Relaxed crystal structures

Zr4MnRuO (F-43m), relaxed in r2SCAN:
{"group": "F-43m", "cell": {"a": 12.387}, "sites": [["Zr", "24f", 0.1855, 0, 0], ["Zr", "24g", 0.5646, 0.25, 0.25], ["Zr", "16e", 0.3769, 0.3769, 0.3769], ["Mn", "16e", 0.1657, 0.1657, 0.1657], ["Ru", "16e", 0.588, 0.588, 0.588], ["O", "16e", 0.8757, 0.8757, 0.8757]]}

Zr8MnRu3O2 (R-3m), relaxed in r2SCAN:
{"group": "R-3m", "cell": {"a": 8.741, "c": 21.469}, "sites": [["Zr", "18h", 0.1234, -0.1234, 0.1882], ["Zr", "18h", -0.1237, 0.1237, 0.0637], ["Zr", "3b", 0, 0, 0.5], ["Zr", "9e", 0.5, 0, 0], ["Mn", "6c", 0, 0, 0.2906], ["Ru", "18h", -0.1179, 0.1179, 0.4051], ["O", "3a", 0, 0, 0], ["O", "9d", 0.5, 0, 0.5]]}

Ti3MnRu2O (Fd-3m), relaxed in r2SCAN:
{"group": "Fd-3m", "origin": 2, "cell": {"a": 11.408}, "sites": [["Ti", "48f", 0.3137, 0.125, 0.125], ["Mn", "16d", 0.5, 0.5, 0.5], ["Ru", "32e", 0.2895, 0.2895, 0.2895], ["O", "16c", 0, 0, 0]]}

Zr3TiMnRuO (F-43m), relaxed in r2SCAN:
{"group": "F-43m", "cell": {"a": 12.162}, "sites": [["Zr", "24f", 0.1903, 0, 0], ["Zr", "24g", 0.5605, 0.25, 0.25], ["Ti", "16e", 0.3768, 0.3768, 0.3768], ["Mn", "16e", 0.1701, 0.1701, 0.1701], ["Ru", "16e", 0.5834, 0.5834, 0.5834], ["O", "16e", 0.8748, 0.8748, 0.8748]]}

Zr3MnRuAlO (F-43m), relaxed in r2SCAN:
{"group": "F-43m", "cell": {"a": 12.1}, "sites": [["Zr", "24f", 0.1936, 0, 0], ["Zr", "24g", 0.5601, 0.25, 0.25], ["Al", "16e", 0.3776, 0.3776, 0.3776], ["Mn", "16e", 0.1694, 0.1694, 0.1694], ["Ru", "16e", 0.5855, 0.5855, 0.5855], ["O", "16e", 0.8751, 0.8751, 0.8751]]}

Hf3MnRuAlO (F-43m), relaxed in r2SCAN:
{"group": "F-43m", "cell": {"a": 11.978}, "sites": [["Hf", "24f", 0.1935, 0, 0], ["Hf", "24g", 0.56, 0.25, 0.25], ["Al", "16e", 0.3771, 0.3771, 0.3771], ["Mn", "16e", 0.1682, 0.1682, 0.1682], ["Ru", "16e", 0.5862, 0.5862, 0.5862], ["O", "16e", 0.8751, 0.8751, 0.8751]]}

Zr6MnRu3Al2O2 (R-3m), relaxed in r2SCAN:
{"group": "R-3m", "cell": {"a": 8.542, "c": 20.863}, "sites": [["Zr", "18h", 0.1301, -0.1301, 0.1891], ["Zr", "18h", -0.1279, 0.1279, 0.061], ["Al", "3b", 0, 0, 0.5], ["Al", "9e", 0.5, 0, 0], ["Mn", "6c", 0, 0, 0.2973], ["Ru", "18h", -0.1127, 0.1127, 0.4032], ["O", "3a", 0, 0, 0], ["O", "9d", 0.5, 0, 0.5]]}

Zr6MnRu3Zn2O2 (R-3m), relaxed in r2SCAN:
{"group": "R-3m", "cell": {"a": 8.519, "c": 20.811}, "sites": [["Zr", "18h", 0.1302, -0.1302, 0.1895], ["Zr", "18h", -0.1278, 0.1278, 0.061], ["Zn", "3b", 0, 0, 0.5], ["Zn", "9e", 0.5, 0, 0], ["Mn", "6c", 0, 0, 0.2999], ["Ru", "18h", -0.1136, 0.1136, 0.4035], ["O", "3a", 0, 0, 0], ["O", "9d", 0.5, 0, 0.5]]}

Zr7Mn2Ru2AlO2 (Imm2), relaxed in r2SCAN:
{"group": "Imm2", "cell": {"a": 8.7, "b": 8.618, "c": 12.263}, "sites": [["Zr", "8e", 0.1899, 0.1927, 0], ["Zr", "2a", 0, 0, 0.183], ["Zr", "2a", 0, 0, 0.8077], ["Zr", "8e", 0.3155, 0.8115, 0.2474], ["Zr", "2b", 0, 0.5, 0.5599], ["Zr", "2b", 0, 0.5, 0.9409], ["Zr", "4d", 0, 0.7618, 0.3796], ["Al", "4c", 0.7531, 0, 0.6253], ["Mn", "4d", 0, 0.338, 0.1674], ["Mn", "4c", 0.3321, 0, 0.8315], ["Ru", "4d", 0, 0.1648, 0.5867], ["Ru", "4c", 0.1813, 0, 0.419], ["O", "4d", 0, 0.7506, 0.8745], ["O", "4c", 0.751, 0, 0.1232]]}

Zr6MnRu3Al2O2 (R-3m), relaxed in PBEsol:
{"group": "R-3m", "cell": {"a": 8.438, "c": 20.592}, "sites": [["Zr", "18h", 0.1279, -0.1279, 0.1907], ["Zr", "18h", -0.1291, 0.1291, 0.0606], ["Al", "3b", 0, 0, 0.5], ["Al", "9e", 0.5, 0, 0], ["Mn", "6c", 0, 0, 0.294], ["Ru", "18h", -0.1109, 0.1109, 0.4022], ["O", "3a", 0, 0, 0], ["O", "9d", 0.5, 0, 0.5]]}

Zr6MnRu3Al2O2 (Imm2), relaxed in r2SCAN:
{"group": "Imm2", "cell": {"a": 8.53, "b": 8.544, "c": 12.058}, "sites": [["Zr", "8e", 0.194, 0.1931, 0], ["Zr", "2a", 0, 0, 0.195], ["Zr", "2a", 0, 0, 0.8074], ["Zr", "8e", 0.3083, 0.8077, 0.2504], ["Zr", "2b", 0, 0.5, 0.5571], ["Zr", "2b", 0, 0.5, 0.9388], ["Al", "4d", 0, 0.7499, 0.3788], ["Al", "4c", 0.7556, 0, 0.6266], ["Mn", "4d", 0, 0.3421, 0.1729], ["Ru", "4c", 0.3329, 0, 0.8353], ["Ru", "4d", 0, 0.1683, 0.586], ["Ru", "4c", 0.1703, 0, 0.4163], ["O", "4d", 0, 0.7504, 0.8754], ["O", "4c", 0.7501, 0, 0.1256]]}

Zr6MnRu3Al2O2 (P4mm), relaxed in r2SCAN:
{"group": "P4mm", "cell": {"a": 3.227, "c": 21.09}, "sites": [["Zr", "1b", 0.5, 0.5, 0], ["O", "1a", 0, 0, 0.0013], ["Zr", "1a", 0, 0, 0.1078], ["Mn", "1b", 0.5, 0.5, 0.191], ["Al", "1a", 0, 0, 0.2602], ["Ru", "1b", 0.5, 0.5, 0.3214], ["Zr", "1a", 0, 0, 0.4004], ["Zr", "1b", 0.5, 0.5, 0.5056], ["O", "1a", 0, 0, 0.5066], ["Zr", "1a", 0, 0, 0.6126], ["Ru", "1b", 0.5, 0.5, 0.6843], ["Al", "1a", 0, 0, 0.7534], ["Ru", "1b", 0.5, 0.5, 0.8223], ["Zr", "1a", 0, 0, 0.8941]]}
